Relaxed structures from a DFT study of Mo(NH2)(CO)4 adsorbed on Mo/N-terminated β-Mo2N(001)

They can include metastable forms and reference structures, such as a clean host or a free molecule. Learned potentials proposed many of the starting structures, and made any amorphous part.

A slab (C4H2Mo109N55O4), relaxed in rev-vdW-DF2 with the first 108 atoms held:
174
Lattice="12.7318 0 0 0 12.7318 0 0 0 27.5" pbc="T T F"
Mo 2.132 0 6
Mo 6.376 0 6
Mo 10.62 0 6
Mo 2.132 4.244 6
Mo 6.376 4.244 6
Mo 10.62 4.244 6
Mo 2.132 8.488 6
Mo 6.376 8.488 6
Mo 10.62 8.488 6
N 0.01 0 6.094
N 4.254 0 6.094
N 8.498 0 6.094
N 0.01 4.244 6.094
N 4.254 4.244 6.094
N 8.498 4.244 6.094
N 0.01 8.488 6.094
N 4.254 8.488 6.094
N 8.498 8.488 6.094
Mo 0.01 2.122 6.189
Mo 4.254 2.122 6.189
Mo 8.498 2.122 6.189
Mo 0.01 6.366 6.189
Mo 4.254 6.366 6.189
Mo 8.498 6.366 6.189
Mo 0.01 10.61 6.189
Mo 4.254 10.61 6.189
Mo 8.498 10.61 6.189
Mo 2.132 2.122 7.997
Mo 6.376 2.122 7.997
Mo 10.62 2.122 7.997
Mo 2.132 6.366 7.997
Mo 6.376 6.366 7.997
Mo 10.62 6.366 7.997
Mo 2.132 10.61 7.997
Mo 6.376 10.61 7.997
Mo 10.62 10.61 7.997
N 2.132 0 8.091
N 6.376 0 8.091
N 10.62 0 8.091
N 2.132 4.244 8.091
N 6.376 4.244 8.091
N 10.62 4.244 8.091
N 2.132 8.488 8.091
N 6.376 8.488 8.091
N 10.62 8.488 8.091
Mo 0.01 0 8.185
Mo 4.254 0 8.185
Mo 8.498 0 8.185
Mo 0.01 4.244 8.185
Mo 4.254 4.244 8.185
Mo 8.498 4.244 8.185
Mo 0.01 8.488 8.185
Mo 4.254 8.488 8.185
Mo 8.498 8.488 8.185
Mo 0.01 2.122 9.993
Mo 4.254 2.122 9.993
Mo 8.498 2.122 9.993
Mo 0.01 6.366 9.993
Mo 4.254 6.366 9.993
Mo 8.498 6.366 9.993
Mo 0.01 10.61 9.993
Mo 4.254 10.61 9.993
Mo 8.498 10.61 9.993
N 2.132 2.122 10.088
N 6.376 2.122 10.088
N 10.62 2.122 10.088
N 2.132 6.366 10.088
N 6.376 6.366 10.088
N 10.62 6.366 10.088
N 2.132 10.61 10.088
N 6.376 10.61 10.088
N 10.62 10.61 10.088
Mo 2.132 0 10.182
Mo 6.376 0 10.182
Mo 10.62 0 10.182
Mo 2.132 4.244 10.182
Mo 6.376 4.244 10.182
Mo 10.62 4.244 10.182
Mo 2.132 8.488 10.182
Mo 6.376 8.488 10.182
Mo 10.62 8.488 10.182
Mo 0.01 0 11.99
Mo 4.254 0 11.99
Mo 8.498 0 11.99
Mo 0.01 4.244 11.99
Mo 4.254 4.244 11.99
Mo 8.498 4.244 11.99
Mo 0.01 8.488 11.99
Mo 4.254 8.488 11.99
Mo 8.498 8.488 11.99
N 0.01 2.122 12.084
N 4.254 2.122 12.084
N 8.498 2.122 12.084
N 0.01 6.366 12.084
N 4.254 6.366 12.084
N 8.498 6.366 12.084
N 0.01 10.61 12.084
N 4.254 10.61 12.084
N 8.498 10.61 12.084
Mo 2.132 2.122 12.178
Mo 6.376 2.122 12.178
Mo 10.62 2.122 12.178
Mo 2.132 6.366 12.178
Mo 6.376 6.366 12.178
Mo 10.62 6.366 12.178
Mo 2.132 10.61 12.178
Mo 6.376 10.61 12.178
Mo 10.62 10.61 12.178
N 8.5 4.249 14.044
N 4.252 4.25 14.046
Mo 6.376 4.301 14.004
N 4.252 8.49 14.049
N 8.5 8.489 14.05
N 0.01 0.012 14.056
N 0.01 4.238 14.075
N 0.01 8.483 14.062
Mo 2.127 8.468 14.148
Mo 6.376 8.53 14.137
Mo 10.624 8.468 14.148
N 4.254 12.729 14.057
Mo 6.376 12.66 14.129
N 8.497 12.729 14.058
Mo 2.135 0.025 14.152
Mo 10.617 0.025 14.153
Mo 4.12 2.129 14.194
Mo 8.633 2.129 14.194
Mo 2.142 4.233 14.177
Mo 10.61 4.232 14.176
Mo 0.01 2.113 14.271
Mo 0.01 6.361 14.276
Mo 4.262 6.376 14.258
Mo 8.489 6.374 14.259
Mo 0.01 10.607 14.261
Mo 4.291 10.623 14.255
Mo 8.46 10.623 14.255
Mo 2.214 2.104 16.037
Mo 6.375 2.131 15.969
Mo 10.539 2.105 16.037
Mo 2.137 6.372 15.987
Mo 6.377 6.393 16.02
Mo 10.614 6.371 15.986
Mo 4.256 8.503 16.034
Mo 8.496 8.504 16.034
Mo 2.13 10.594 15.956
Mo 6.377 10.635 15.997
Mo 10.622 10.595 15.957
Mo 4.227 0.121 16.093
Mo 8.525 0.122 16.094
Mo 4.173 4.145 16.079
Mo 8.578 4.146 16.078
Mo 0.01 4.246 16.065
N 6.377 4.309 16.073
Mo 0.01 8.51 16.059
Mo 0.01 12.644 16.057
N 2.139 8.481 16.317
N 6.376 8.533 16.303
N 10.613 8.48 16.317
N 2.099 12.69 16.29
N 6.376 12.698 16.268
N 10.652 12.69 16.291
N 2.08 4.258 16.369
N 10.672 4.258 16.369
C 4.785 2.489 17.366
C 7.963 2.493 17.375
O 3.867 1.561 17.674
O 8.879 1.564 17.678
Mo 6.372 3.738 18.172
N 6.387 5.981 18.168
H 7.211 6.363 18.64
H 5.576 6.377 18.652
C 7.587 3.424 19.718
C 5.071 3.511 19.666
O 4.317 3.316 20.526
O 8.299 3.182 20.602

A slab (C4H2Mo109N55O4), relaxed in rev-vdW-DF2 with the first 108 atoms held:
174
Lattice="12.7318 0 0 0 12.7318 0 0 0 27.5" pbc="T T F"
Mo 2.132 0 6
Mo 6.376 0 6
Mo 10.62 0 6
Mo 2.132 4.244 6
Mo 6.376 4.244 6
Mo 10.62 4.244 6
Mo 2.132 8.488 6
Mo 6.376 8.488 6
Mo 10.62 8.488 6
N 0.01 0 6.094
N 4.254 0 6.094
N 8.498 0 6.094
N 0.01 4.244 6.094
N 4.254 4.244 6.094
N 8.498 4.244 6.094
N 0.01 8.488 6.094
N 4.254 8.488 6.094
N 8.498 8.488 6.094
Mo 0.01 2.122 6.189
Mo 4.254 2.122 6.189
Mo 8.498 2.122 6.189
Mo 0.01 6.366 6.189
Mo 4.254 6.366 6.189
Mo 8.498 6.366 6.189
Mo 0.01 10.61 6.189
Mo 4.254 10.61 6.189
Mo 8.498 10.61 6.189
Mo 2.132 2.122 7.997
Mo 6.376 2.122 7.997
Mo 10.62 2.122 7.997
Mo 2.132 6.366 7.997
Mo 6.376 6.366 7.997
Mo 10.62 6.366 7.997
Mo 2.132 10.61 7.997
Mo 6.376 10.61 7.997
Mo 10.62 10.61 7.997
N 2.132 0 8.091
N 6.376 0 8.091
N 10.62 0 8.091
N 2.132 4.244 8.091
N 6.376 4.244 8.091
N 10.62 4.244 8.091
N 2.132 8.488 8.091
N 6.376 8.488 8.091
N 10.62 8.488 8.091
Mo 0.01 0 8.185
Mo 4.254 0 8.185
Mo 8.498 0 8.185
Mo 0.01 4.244 8.185
Mo 4.254 4.244 8.185
Mo 8.498 4.244 8.185
Mo 0.01 8.488 8.185
Mo 4.254 8.488 8.185
Mo 8.498 8.488 8.185
Mo 0.01 2.122 9.993
Mo 4.254 2.122 9.993
Mo 8.498 2.122 9.993
Mo 0.01 6.366 9.993
Mo 4.254 6.366 9.993
Mo 8.498 6.366 9.993
Mo 0.01 10.61 9.993
Mo 4.254 10.61 9.993
Mo 8.498 10.61 9.993
N 2.132 2.122 10.088
N 6.376 2.122 10.088
N 10.62 2.122 10.088
N 2.132 6.366 10.088
N 6.376 6.366 10.088
N 10.62 6.366 10.088
N 2.132 10.61 10.088
N 6.376 10.61 10.088
N 10.62 10.61 10.088
Mo 2.132 0 10.182
Mo 6.376 0 10.182
Mo 10.62 0 10.182
Mo 2.132 4.244 10.182
Mo 6.376 4.244 10.182
Mo 10.62 4.244 10.182
Mo 2.132 8.488 10.182
Mo 6.376 8.488 10.182
Mo 10.62 8.488 10.182
Mo 0.01 0 11.99
Mo 4.254 0 11.99
Mo 8.498 0 11.99
Mo 0.01 4.244 11.99
Mo 4.254 4.244 11.99
Mo 8.498 4.244 11.99
Mo 0.01 8.488 11.99
Mo 4.254 8.488 11.99
Mo 8.498 8.488 11.99
N 0.01 2.122 12.084
N 4.254 2.122 12.084
N 8.498 2.122 12.084
N 0.01 6.366 12.084
N 4.254 6.366 12.084
N 8.498 6.366 12.084
N 0.01 10.61 12.084
N 4.254 10.61 12.084
N 8.498 10.61 12.084
Mo 2.132 2.122 12.178
Mo 6.376 2.122 12.178
Mo 10.62 2.122 12.178
Mo 2.132 6.366 12.178
Mo 6.376 6.366 12.178
Mo 10.62 6.366 12.178
Mo 2.132 10.61 12.178
Mo 6.376 10.61 12.178
Mo 10.62 10.61 12.178
N 8.5 8.487 14.043
N 0.017 12.723 14.032
Mo 10.627 12.718 13.963
N 4.259 0 14.073
N 0.006 4.228 14.059
N 4.25 4.24 14.056
Mo 6.377 4.248 14.132
N 8.498 4.267 14.05
Mo 10.631 8.432 14.127
N 0.013 8.485 14.058
N 4.253 8.497 14.063
N 8.508 12.726 14.051
Mo 2.105 0.004 14.18
Mo 0.118 2.094 14.249
Mo 8.455 2.133 14.189
Mo 2.131 4.221 14.153
Mo 10.607 4.291 14.151
Mo 2.131 8.502 14.15
Mo 6.368 8.523 14.158
Mo 8.463 10.594 14.25
Mo 6.388 12.717 14.172
Mo 4.228 2.129 14.264
Mo 4.28 6.372 14.262
Mo 8.521 6.357 14.257
Mo 12.711 6.354 14.267
Mo 0.025 10.63 14.279
Mo 4.262 10.614 14.274
Mo 10.618 10.589 15.937
Mo 2.159 2.137 15.985
Mo 10.545 2.091 16.003
Mo 6.447 2.173 16.01
Mo 10.633 6.337 15.996
Mo 2.139 6.374 15.957
Mo 6.374 6.38 15.968
Mo 8.509 8.447 16.028
Mo 12.729 8.479 16.049
Mo 2.153 10.595 15.974
N 10.63 12.66 16.03
Mo 0.089 0.047 16.141
Mo 4.227 0.009 16.06
Mo 8.36 0.102 16.091
Mo 8.488 4.119 16.088
Mo 0.022 4.234 16.053
Mo 4.22 4.298 16.055
Mo 4.251 8.45 16.06
Mo 6.473 10.617 16.055
N 6.257 0.044 16.328
N 2.119 4.248 16.339
N 10.641 4.244 16.307
N 6.337 4.303 16.261
N 10.616 8.441 16.291
N 2.124 8.484 16.322
N 6.382 8.49 16.311
N 2.157 0.003 16.373
C 9.029 1.797 17.326
O 8.079 2.676 17.67
C 8.306 11.556 17.962
O 7.395 10.747 18.142
Mo 10.07 12.489 18.129
N 12.315 0.178 18.257
H 12.526 1.094 18.664
C 10.534 10.637 18.732
H 0.065 12.222 18.844
O 10.676 9.6 19.248
C 9.58 0.151 20.043
O 9.247 0.397 21.121

A slab (C4H2Mo109N55O4), relaxed in rev-vdW-DF2 with the first 108 atoms held:
174
Lattice="12.7318 0 0 0 12.7318 0 0 0 27.5" pbc="T T F"
Mo 2.132 0 6
Mo 6.376 0 6
Mo 10.62 0 6
Mo 2.132 4.244 6
Mo 6.376 4.244 6
Mo 10.62 4.244 6
Mo 2.132 8.488 6
Mo 6.376 8.488 6
Mo 10.62 8.488 6
N 0.01 0 6.094
N 4.254 0 6.094
N 8.498 0 6.094
N 0.01 4.244 6.094
N 4.254 4.244 6.094
N 8.498 4.244 6.094
N 0.01 8.488 6.094
N 4.254 8.488 6.094
N 8.498 8.488 6.094
Mo 0.01 2.122 6.189
Mo 4.254 2.122 6.189
Mo 8.498 2.122 6.189
Mo 0.01 6.366 6.189
Mo 4.254 6.366 6.189
Mo 8.498 6.366 6.189
Mo 0.01 10.61 6.189
Mo 4.254 10.61 6.189
Mo 8.498 10.61 6.189
Mo 2.132 2.122 7.997
Mo 6.376 2.122 7.997
Mo 10.62 2.122 7.997
Mo 2.132 6.366 7.997
Mo 6.376 6.366 7.997
Mo 10.62 6.366 7.997
Mo 2.132 10.61 7.997
Mo 6.376 10.61 7.997
Mo 10.62 10.61 7.997
N 2.132 0 8.091
N 6.376 0 8.091
N 10.62 0 8.091
N 2.132 4.244 8.091
N 6.376 4.244 8.091
N 10.62 4.244 8.091
N 2.132 8.488 8.091
N 6.376 8.488 8.091
N 10.62 8.488 8.091
Mo 0.01 0 8.185
Mo 4.254 0 8.185
Mo 8.498 0 8.185
Mo 0.01 4.244 8.185
Mo 4.254 4.244 8.185
Mo 8.498 4.244 8.185
Mo 0.01 8.488 8.185
Mo 4.254 8.488 8.185
Mo 8.498 8.488 8.185
Mo 0.01 2.122 9.993
Mo 4.254 2.122 9.993
Mo 8.498 2.122 9.993
Mo 0.01 6.366 9.993
Mo 4.254 6.366 9.993
Mo 8.498 6.366 9.993
Mo 0.01 10.61 9.993
Mo 4.254 10.61 9.993
Mo 8.498 10.61 9.993
N 2.132 2.122 10.088
N 6.376 2.122 10.088
N 10.62 2.122 10.088
N 2.132 6.366 10.088
N 6.376 6.366 10.088
N 10.62 6.366 10.088
N 2.132 10.61 10.088
N 6.376 10.61 10.088
N 10.62 10.61 10.088
Mo 2.132 0 10.182
Mo 6.376 0 10.182
Mo 10.62 0 10.182
Mo 2.132 4.244 10.182
Mo 6.376 4.244 10.182
Mo 10.62 4.244 10.182
Mo 2.132 8.488 10.182
Mo 6.376 8.488 10.182
Mo 10.62 8.488 10.182
Mo 0.01 0 11.99
Mo 4.254 0 11.99
Mo 8.498 0 11.99
Mo 0.01 4.244 11.99
Mo 4.254 4.244 11.99
Mo 8.498 4.244 11.99
Mo 0.01 8.488 11.99
Mo 4.254 8.488 11.99
Mo 8.498 8.488 11.99
N 0.01 2.122 12.084
N 4.254 2.122 12.084
N 8.498 2.122 12.084
N 0.01 6.366 12.084
N 4.254 6.366 12.084
N 8.498 6.366 12.084
N 0.01 10.61 12.084
N 4.254 10.61 12.084
N 8.498 10.61 12.084
Mo 2.132 2.122 12.178
Mo 6.376 2.122 12.178
Mo 10.62 2.122 12.178
Mo 2.132 6.366 12.178
Mo 6.376 6.366 12.178
Mo 10.62 6.366 12.178
Mo 2.132 10.61 12.178
Mo 6.376 10.61 12.178
Mo 10.62 10.61 12.178
N 0.01 0.003 14.035
N 0.01 8.486 14.032
Mo 10.636 0.001 14.127
N 0.01 4.244 14.053
Mo 2.132 4.244 14.142
N 4.255 4.244 14.058
Mo 6.377 4.244 14.146
N 8.499 4.244 14.059
Mo 10.621 4.244 14.149
N 4.25 8.495 14.057
N 8.5 8.495 14.054
Mo 10.636 8.488 14.124
N 4.249 12.725 14.057
N 8.5 12.725 14.054
Mo 2.113 8.495 14.153
Mo 6.378 8.504 14.152
Mo 12.719 10.61 14.248
Mo 2.114 12.726 14.153
Mo 6.377 12.716 14.152
Mo 0.011 2.117 14.264
Mo 4.233 2.121 14.258
Mo 8.518 2.121 14.26
Mo 0.011 6.371 14.265
Mo 4.232 6.367 14.258
Mo 8.518 6.367 14.26
Mo 4.294 10.61 14.261
Mo 8.452 10.61 14.255
Mo 8.462 0.032 16.048
Mo 2.146 2.126 15.971
Mo 6.376 2.132 15.957
Mo 10.609 2.126 15.965
Mo 0.014 4.244 16.043
Mo 2.146 6.361 15.971
Mo 6.375 6.356 15.956
Mo 10.609 6.361 15.964
Mo 8.462 8.455 16.048
Mo 6.366 10.61 15.967
Mo 10.686 10.608 16.026
Mo 4.289 0.039 16.051
Mo 4.247 4.244 16.055
Mo 8.504 4.244 16.056
Mo 4.291 8.449 16.051
Mo 0.009 8.548 16.094
Mo 2.123 10.61 16.077
Mo 0.008 12.669 16.093
N 10.586 8.451 16.248
N 2.164 0.039 16.283
N 6.375 0.002 16.34
N 10.586 0.036 16.251
N 2.128 4.244 16.315
N 6.376 4.244 16.307
N 10.627 4.244 16.32
N 2.166 8.449 16.28
N 6.376 8.486 16.341
N 2.131 10.612 18.209
Mo 12.655 10.603 18.189
C 12.641 8.563 18.526
C 10.65 10.577 18.461
C 12.583 12.628 18.546
H 2.57 9.791 18.635
H 2.561 11.438 18.632
O 9.578 10.554 18.957
O 12.473 0.909 19.131
O 12.585 7.557 19.133
C 12.588 10.579 20.188
O 12.482 10.56 21.336

A slab (C4H2Mo109N55O4), relaxed in rev-vdW-DF2 with the first 108 atoms held:
174
Lattice="12.7318 0 0 0 12.7318 0 0 0 27.5" pbc="T T F"
Mo 2.132 0 6
Mo 6.376 0 6
Mo 10.62 0 6
Mo 2.132 4.244 6
Mo 6.376 4.244 6
Mo 10.62 4.244 6
Mo 2.132 8.488 6
Mo 6.376 8.488 6
Mo 10.62 8.488 6
N 0.01 0 6.094
N 4.254 0 6.094
N 8.498 0 6.094
N 0.01 4.244 6.094
N 4.254 4.244 6.094
N 8.498 4.244 6.094
N 0.01 8.488 6.094
N 4.254 8.488 6.094
N 8.498 8.488 6.094
Mo 0.01 2.122 6.189
Mo 4.254 2.122 6.189
Mo 8.498 2.122 6.189
Mo 0.01 6.366 6.189
Mo 4.254 6.366 6.189
Mo 8.498 6.366 6.189
Mo 0.01 10.61 6.189
Mo 4.254 10.61 6.189
Mo 8.498 10.61 6.189
Mo 2.132 2.122 7.997
Mo 6.376 2.122 7.997
Mo 10.62 2.122 7.997
Mo 2.132 6.366 7.997
Mo 6.376 6.366 7.997
Mo 10.62 6.366 7.997
Mo 2.132 10.61 7.997
Mo 6.376 10.61 7.997
Mo 10.62 10.61 7.997
N 2.132 0 8.091
N 6.376 0 8.091
N 10.62 0 8.091
N 2.132 4.244 8.091
N 6.376 4.244 8.091
N 10.62 4.244 8.091
N 2.132 8.488 8.091
N 6.376 8.488 8.091
N 10.62 8.488 8.091
Mo 0.01 0 8.185
Mo 4.254 0 8.185
Mo 8.498 0 8.185
Mo 0.01 4.244 8.185
Mo 4.254 4.244 8.185
Mo 8.498 4.244 8.185
Mo 0.01 8.488 8.185
Mo 4.254 8.488 8.185
Mo 8.498 8.488 8.185
Mo 0.01 2.122 9.993
Mo 4.254 2.122 9.993
Mo 8.498 2.122 9.993
Mo 0.01 6.366 9.993
Mo 4.254 6.366 9.993
Mo 8.498 6.366 9.993
Mo 0.01 10.61 9.993
Mo 4.254 10.61 9.993
Mo 8.498 10.61 9.993
N 2.132 2.122 10.088
N 6.376 2.122 10.088
N 10.62 2.122 10.088
N 2.132 6.366 10.088
N 6.376 6.366 10.088
N 10.62 6.366 10.088
N 2.132 10.61 10.088
N 6.376 10.61 10.088
N 10.62 10.61 10.088
Mo 2.132 0 10.182
Mo 6.376 0 10.182
Mo 10.62 0 10.182
Mo 2.132 4.244 10.182
Mo 6.376 4.244 10.182
Mo 10.62 4.244 10.182
Mo 2.132 8.488 10.182
Mo 6.376 8.488 10.182
Mo 10.62 8.488 10.182
Mo 0.01 0 11.99
Mo 4.254 0 11.99
Mo 8.498 0 11.99
Mo 0.01 4.244 11.99
Mo 4.254 4.244 11.99
Mo 8.498 4.244 11.99
Mo 0.01 8.488 11.99
Mo 4.254 8.488 11.99
Mo 8.498 8.488 11.99
N 0.01 2.122 12.084
N 4.254 2.122 12.084
N 8.498 2.122 12.084
N 0.01 6.366 12.084
N 4.254 6.366 12.084
N 8.498 6.366 12.084
N 0.01 10.61 12.084
N 4.254 10.61 12.084
N 8.498 10.61 12.084
Mo 2.132 2.122 12.178
Mo 6.376 2.122 12.178
Mo 10.62 2.122 12.178
Mo 2.132 6.366 12.178
Mo 6.376 6.366 12.178
Mo 10.62 6.366 12.178
Mo 2.132 10.61 12.178
Mo 6.376 10.61 12.178
Mo 10.62 10.61 12.178
N 4.256 8.487 14.043
Mo 6.383 12.718 13.962
N 8.504 12.723 14.032
N 0.015 0 14.073
N 0.006 4.24 14.056
Mo 2.133 4.248 14.132
N 8.494 4.227 14.059
N 4.254 4.266 14.05
Mo 6.387 8.431 14.127
N 0.009 8.497 14.063
N 8.501 8.485 14.058
N 4.263 12.726 14.051
Mo 10.593 0.004 14.18
Mo 4.211 2.132 14.19
Mo 8.606 2.094 14.249
Mo 10.619 4.221 14.153
Mo 6.363 4.291 14.152
Mo 2.124 8.523 14.157
Mo 10.619 8.502 14.15
Mo 4.219 10.594 14.249
Mo 2.144 12.717 14.173
Mo 12.716 2.129 14.264
Mo 0.037 6.371 14.262
Mo 4.277 6.356 14.257
Mo 8.467 6.354 14.267
Mo 0.018 10.614 14.274
Mo 8.514 10.63 14.279
Mo 6.374 10.589 15.938
Mo 6.301 2.09 16.004
Mo 10.647 2.137 15.985
Mo 2.204 2.172 16.01
Mo 6.389 6.336 15.996
Mo 2.13 6.38 15.968
Mo 10.627 6.374 15.957
Mo 4.265 8.447 16.028
Mo 8.486 8.479 16.048
Mo 10.642 10.595 15.974
N 6.386 12.659 16.029
Mo 8.577 0.047 16.141
Mo 12.715 0.009 16.06
Mo 4.117 0.101 16.092
Mo 4.244 4.118 16.088
Mo 8.511 4.234 16.053
Mo 12.707 4.298 16.055
Mo 0.007 8.45 16.06
Mo 2.229 10.616 16.055
N 2.013 0.044 16.329
N 6.397 4.243 16.307
N 10.607 4.247 16.339
N 2.093 4.303 16.261
N 6.372 8.441 16.29
N 2.139 8.489 16.311
N 10.612 8.484 16.322
N 10.645 0.003 16.373
C 4.787 1.796 17.327
O 3.836 2.674 17.67
C 4.062 11.551 17.959
O 3.15 10.743 18.141
Mo 5.827 12.481 18.127
N 8.071 0.177 18.257
H 8.278 1.094 18.664
C 6.299 10.628 18.717
H 8.552 12.223 18.846
O 6.448 9.59 19.232
C 5.342 0.107 20.05
O 5.013 0.32 21.137
